Relaxed structures: Fm-3m Pt(100) on I4/mmm Ba2SnO4(001)

9 cells of Pt(100) on 4 of Ba2SnO4(001), with [01-1] along [010]; the film is strained by −0.7% and −0.7% in the plane and +1.2% along its normal. The learned potential PET-MAD placed the film on the substrate, for up to three pairs of terminations. DFT then relaxed up to 6 Å on each side of the interface, with the rest of the substrate held and the rest of the film rigid, and the same atoms of each slab alone.

The interface (Ba24O48Pt54Sn12), relaxed in r2SCAN+rVV10:
138
Lattice="8.2876 0 0 0 8.2876 0 0 0 43.2" pbc="T T F"
O 4.139 0.004 6.677
O 8.283 0.004 6.677
O 4.139 4.147 6.677
O 8.283 4.147 6.677
Ba 2.072 2.072 6.775
Ba 6.216 2.072 6.775
Ba 2.072 6.216 6.775
Ba 6.216 6.216 6.775
O 2.069 0.001 8.719
Sn 4.14 0.001 8.716
O 6.213 0.001 8.719
Sn 8.284 0.001 8.716
O 4.142 2.074 8.719
O 8.286 2.074 8.719
O 2.069 4.144 8.719
Sn 4.14 4.145 8.716
O 6.213 4.144 8.719
Sn 8.284 4.145 8.716
O 4.142 6.217 8.719
O 8.286 6.217 8.719
Ba 2.067 2.071 10.661
Ba 6.211 2.071 10.661
Ba 2.067 6.215 10.661
Ba 6.211 6.215 10.661
O -0.001 0.005 10.785
O 4.143 0.005 10.785
O -0.001 4.149 10.785
O 4.143 4.149 10.785
O 2.072 2.072 13.282
O 6.216 2.072 13.282
O 2.072 6.216 13.282
O 6.216 6.216 13.282
Ba 0 0 13.406
Ba 4.144 0 13.406
Ba 0 4.144 13.406
Ba 4.144 4.144 13.406
O 2.072 0 15.353
O 6.216 0 15.353
O 0 2.072 15.353
Sn 2.072 2.072 15.353
O 4.144 2.072 15.353
Sn 6.216 2.072 15.353
O 2.072 4.144 15.353
O 6.216 4.144 15.353
O 0 6.216 15.353
Sn 2.072 6.216 15.353
O 4.144 6.216 15.353
Sn 6.216 6.216 15.353
Ba 0 0 17.299
Ba 4.144 0 17.299
Ba 0 4.144 17.299
Ba 4.144 4.144 17.299
O 2.072 2.072 17.424
O 6.216 2.072 17.424
O 2.072 6.216 17.424
O 6.216 6.216 17.424
O 4.163 0.02 19.923
O 8.272 0.019 19.924
O 4.163 4.128 19.924
O 8.272 4.128 19.924
Ba 2.074 6.217 20.034
Ba 2.074 2.074 20.056
Ba 6.218 2.074 20.064
Ba 6.218 6.217 20.056
O 2.074 0.013 21.943
O 2.074 4.135 21.944
O 4.157 6.218 21.943
O 8.279 6.218 21.944
Sn 4.151 0.007 21.986
O 6.218 0.009 22.021
Sn 8.285 0.007 21.986
O 4.153 2.074 22.021
O 8.283 2.074 22.02
Sn 4.151 4.141 21.986
O 6.218 4.139 22.02
Sn 8.285 4.141 21.986
Ba 2.075 6.219 23.809
Ba 2.074 2.074 23.991
Ba 6.218 6.218 23.991
Ba 6.218 2.074 24.056
O 0.016 4.16 24.066
O 4.132 4.161 24.066
O 0.017 8.276 24.066
O 4.131 8.275 24.066
Pt 0.534 4.678 26.112
Pt 3.618 4.678 26.113
Pt 0.535 7.761 26.113
Pt 3.617 7.761 26.114
Pt 0.696 2.076 26.876
Pt 3.456 2.076 26.876
Pt 6.22 4.84 26.876
Pt 6.22 7.6 26.876
Pt 6.22 2.076 27.024
Pt 2.074 6.218 27.721
Pt 2.076 0.469 28.572
Pt 2.076 3.681 28.575
Pt 4.612 6.22 28.572
Pt 7.825 6.22 28.575
Pt 4.759 0.615 28.739
Pt 7.681 0.615 28.74
Pt 4.759 3.538 28.739
Pt 7.681 3.537 28.74
Pt 0.731 2.076 30.601
Pt 3.421 2.076 30.601
Pt 6.22 2.076 30.639
Pt 0.729 4.873 30.63
Pt 3.423 4.873 30.63
Pt 6.22 4.875 30.601
Pt 0.73 7.567 30.63
Pt 3.423 7.567 30.63
Pt 6.22 7.565 30.601
Pt 2.076 0.695 32.593
Pt 4.838 0.695 32.593
Pt 7.601 0.695 32.593
Pt 2.076 3.457 32.593
Pt 4.838 3.457 32.593
Pt 7.601 3.457 32.593
Pt 2.076 6.22 32.593
Pt 4.838 6.22 32.593
Pt 7.601 6.22 32.593
Pt 0.695 2.076 34.576
Pt 3.457 2.076 34.576
Pt 6.22 2.076 34.576
Pt 0.695 4.838 34.576
Pt 3.457 4.838 34.576
Pt 6.22 4.838 34.576
Pt 0.695 7.601 34.576
Pt 3.457 7.601 34.576
Pt 6.22 7.601 34.576
Pt 2.077 0.697 36.51
Pt 4.839 0.697 36.51
Pt 7.602 0.697 36.51
Pt 2.077 3.459 36.51
Pt 4.839 3.459 36.51
Pt 7.602 3.459 36.51
Pt 2.077 6.222 36.51
Pt 4.839 6.222 36.51
Pt 7.602 6.222 36.51

The strained slab of Fm-3m Pt(100) alone (Pt54), relaxed in r2SCAN+rVV10:
54
Lattice="8.2876 0 0 0 8.2876 0 0 0 23.04" pbc="T T F"
Pt 0.699 2.082 6.613
Pt 3.461 2.082 6.613
Pt 6.224 2.082 6.614
Pt 0.699 4.844 6.614
Pt 3.461 4.844 6.614
Pt 6.224 4.844 6.613
Pt 0.699 7.606 6.613
Pt 3.462 7.607 6.614
Pt 6.224 7.607 6.613
Pt 2.081 0.701 8.563
Pt 4.843 0.701 8.563
Pt 7.606 0.7 8.563
Pt 2.08 3.463 8.563
Pt 4.843 3.463 8.563
Pt 7.606 3.463 8.563
Pt 2.081 6.226 8.563
Pt 4.843 6.226 8.563
Pt 7.606 6.225 8.563
Pt 0.699 2.081 10.536
Pt 3.462 2.081 10.536
Pt 6.224 2.081 10.536
Pt 0.699 4.843 10.536
Pt 3.462 4.843 10.536
Pt 6.224 4.843 10.536
Pt 0.699 7.606 10.536
Pt 3.462 7.606 10.536
Pt 6.224 7.606 10.536
Pt 2.081 0.699 12.508
Pt 4.843 0.699 12.508
Pt 7.606 0.699 12.508
Pt 2.081 3.461 12.508
Pt 4.843 3.461 12.508
Pt 7.606 3.461 12.508
Pt 2.081 6.224 12.508
Pt 4.843 6.224 12.508
Pt 7.606 6.224 12.508
Pt 0.7 2.079 14.492
Pt 3.462 2.079 14.492
Pt 6.225 2.079 14.492
Pt 0.7 4.842 14.492
Pt 3.462 4.842 14.492
Pt 6.225 4.842 14.492
Pt 0.7 7.604 14.492
Pt 3.462 7.604 14.492
Pt 6.225 7.604 14.492
Pt 2.082 0.701 16.426
Pt 4.844 0.701 16.426
Pt 7.607 0.701 16.426
Pt 2.082 3.463 16.426
Pt 4.844 3.463 16.426
Pt 7.607 3.463 16.426
Pt 2.082 6.226 16.426
Pt 4.844 6.226 16.426
Pt 7.607 6.226 16.426
